Relaxed structures: C2/m Ga2O3(100) on Pca21 PtGeSe(010)

2 cells of Ga2O3(100) on 1 of PtGeSe(010), with [001] along [001]; the film is strained by +3.5% and −0.7% in the plane and −1.6% along its normal. The learned potential PET-MAD placed the film on the substrate, for up to three pairs of terminations. DFT then relaxed up to 6 Å on each side of the interface, with the rest of the substrate held and the rest of the film rigid, and the same atoms of each slab alone.

The interface (32 Ga, 16 Ge, 48 O, 16 Pt and 16 Se atoms), relaxed in r2SCAN+rVV10:
128
Lattice="6.0099 0 0 0 6.0374 0 0 0 60.48" pbc="T T F"
Se 0.707 3.715 6.836
Se 3.711 5.343 6.838
Pt 2.983 3.028 7.715
Pt 5.991 6.031 7.713
Ge 5.288 2.317 8.25
Ge 2.283 0.704 8.25
Ge 2.249 3.743 9.895
Ge 5.253 5.313 9.892
Pt 6.002 3.059 10.548
Pt 2.996 5.999 10.548
Se 0.676 0.713 11.292
Se 3.685 2.306 11.294
Se 0.693 3.721 12.97
Se 3.698 5.335 12.97
Pt 0.022 0.053 13.722
Pt 3.027 2.965 13.722
Ge 2.297 0.715 14.423
Ge 5.302 2.304 14.423
Ge 2.297 3.734 15.947
Ge 5.302 5.322 15.947
Pt 0.022 3.072 16.648
Pt 3.027 5.984 16.648
Se 0.693 0.702 17.4
Se 3.698 2.316 17.4
Se 0.693 3.721 19.062
Se 3.698 5.335 19.062
Pt 0.022 0.053 19.814
Pt 3.027 2.965 19.814
Ge 2.297 0.715 20.515
Ge 5.302 2.304 20.515
Ge 2.297 3.734 22.04
Ge 5.302 5.322 22.04
Pt 0.022 3.072 22.741
Pt 3.027 5.984 22.741
Se 0.693 0.702 23.492
Se 3.698 2.316 23.492
Se 0.662 3.719 25.181
Se 3.668 5.326 25.177
Pt 5.993 0.026 25.93
Pt 2.985 2.981 25.928
Ge 2.231 0.732 26.578
Ge 5.224 2.269 26.574
Ge 2.294 3.714 28.214
Ge 5.29 5.307 28.201
Pt 6.002 3.005 28.747
Pt 3.007 6.031 28.752
Se 0.745 0.683 29.574
Se 3.756 2.318 29.602
O 1.968 4.86 32.119
O 5.383 4.854 32.141
O 1.953 1.877 32.205
O 5.396 1.872 32.235
Ga 0.668 0.347 32.357
Ga 0.675 3.37 32.449
Ga 3.668 1.864 32.988
Ga 3.669 4.867 32.955
O 3.653 0.335 34.021
O 3.652 3.377 34.041
O 0.692 0.332 34.267
O 0.692 3.377 34.318
Ga 0.654 1.841 35.302
Ga 0.652 4.888 35.334
Ga 3.759 0.343 35.962
Ga 3.767 3.364 35.968
O 2.334 1.846 36.145
O 4.993 1.849 36.08
O 4.993 4.878 36.105
O 2.337 4.874 36.155
O 0.863 0.325 38.031
O 3.564 0.355 37.95
O 0.863 3.344 38.031
O 3.564 3.374 37.95
Ga 2.108 1.832 38.115
Ga 2.108 4.851 38.115
Ga 5.214 0.343 38.862
Ga 5.214 3.362 38.862
O 5.162 1.853 39.91
O 5.162 4.872 39.91
O 2.247 1.845 40.031
O 2.247 4.864 40.031
Ga 2.195 0.336 41.078
Ga 2.195 3.355 41.078
Ga 5.299 1.865 41.826
Ga 5.299 4.883 41.826
O 0.535 0.354 41.908
O 0.535 3.372 41.908
O 3.843 0.325 41.991
O 3.843 3.344 41.991
O 5.073 1.864 43.799
O 5.073 4.883 43.799
O 2.372 1.834 43.88
O 2.372 4.853 43.88
Ga 3.616 0.323 43.964
Ga 3.616 3.342 43.964
Ga 0.713 1.853 44.712
Ga 0.713 4.871 44.712
O 0.66 0.343 45.759
O 0.66 3.362 45.759
O 3.755 0.336 45.88
O 3.755 3.354 45.88
Ga 3.703 1.845 46.927
Ga 3.703 4.864 46.927
Ga 0.797 0.355 47.676
Ga 0.797 3.374 47.676
O 5.352 1.835 47.84
O 2.043 1.863 47.757
O 2.043 4.882 47.757
O 5.352 4.853 47.84
O 0.579 0.337 49.639
O 0.579 3.355 49.639
O 3.933 0.332 49.698
O 3.933 3.351 49.698
Ga 5.158 1.843 49.842
Ga 5.158 4.862 49.842
Ga 2.261 0.334 50.468
Ga 2.261 3.353 50.468
O 2.223 1.843 51.49
O 2.223 4.862 51.49
O 5.276 1.842 51.781
O 5.276 4.86 51.781
Ga 5.266 0.333 52.849
Ga 5.266 3.351 52.849
Ga 2.251 1.844 53.378
Ga 2.251 4.863 53.378
O 3.538 0.334 53.634
O 3.538 3.353 53.634
O 0.973 0.335 53.656
O 0.973 3.354 53.656

The strained slab of C2/m Ga2O3(100) alone (32 Ga and 48 O atoms), relaxed in r2SCAN+rVV10:
80
Lattice="6.0099 0 0 0 6.0374 0 0 0 34.56" pbc="T T F"
O 1.922 1.843 6.536
O 1.922 4.862 6.536
O 5.367 1.843 6.555
O 5.367 4.862 6.555
Ga 0.643 0.334 6.803
Ga 0.642 3.353 6.803
Ga 3.64 1.843 7.336
Ga 3.64 4.861 7.336
O 3.629 0.333 8.403
O 3.629 3.352 8.403
O 0.667 0.335 8.687
O 0.667 3.354 8.687
Ga 0.631 1.845 9.711
Ga 0.631 4.864 9.711
Ga 3.741 0.334 10.341
Ga 3.741 3.353 10.341
O 2.316 1.841 10.533
O 4.969 1.844 10.476
O 2.316 4.86 10.533
O 4.969 4.863 10.476
O 3.547 0.345 12.334
O 3.547 3.363 12.334
O 0.846 0.314 12.414
O 0.846 3.333 12.414
Ga 2.091 1.822 12.498
Ga 2.091 4.84 12.498
Ga 5.197 0.333 13.246
Ga 5.197 3.351 13.246
O 5.144 1.842 14.294
O 5.144 4.861 14.294
O 2.229 1.835 14.415
O 2.229 4.853 14.415
Ga 2.177 0.325 15.462
Ga 2.177 3.344 15.462
Ga 5.281 1.854 16.21
Ga 5.281 4.873 16.21
O 0.517 0.343 16.292
O 0.517 3.362 16.292
O 3.826 0.315 16.375
O 3.826 3.333 16.375
O 5.056 1.854 18.183
O 5.056 4.873 18.183
Ga 3.599 0.312 18.348
O 2.354 1.824 18.264
Ga 3.599 3.331 18.348
O 2.354 4.843 18.264
Ga 0.696 1.842 19.096
Ga 0.696 4.861 19.096
O 0.643 0.333 20.143
O 0.643 3.352 20.143
O 3.738 0.325 20.264
O 3.738 3.344 20.264
Ga 3.686 1.835 21.311
Ga 3.686 4.853 21.311
Ga 0.78 0.345 22.059
O 2.026 1.853 22.141
Ga 0.78 3.364 22.059
O 2.026 4.871 22.141
O 5.335 1.824 22.224
O 5.335 4.843 22.224
O 0.561 0.326 24.023
O 0.561 3.345 24.023
O 3.915 0.322 24.082
O 3.915 3.341 24.082
Ga 5.141 1.832 24.225
Ga 5.141 4.851 24.225
Ga 2.243 0.324 24.851
Ga 2.243 3.342 24.851
O 2.205 1.833 25.874
O 2.205 4.851 25.874
O 5.258 1.831 26.165
O 5.258 4.85 26.165
Ga 5.248 0.322 27.233
Ga 5.248 3.341 27.233
Ga 2.234 1.834 27.762
Ga 2.234 4.852 27.762
O 0.956 0.324 28.04
O 3.521 0.324 28.018
O 0.956 3.343 28.04
O 3.521 3.342 28.018
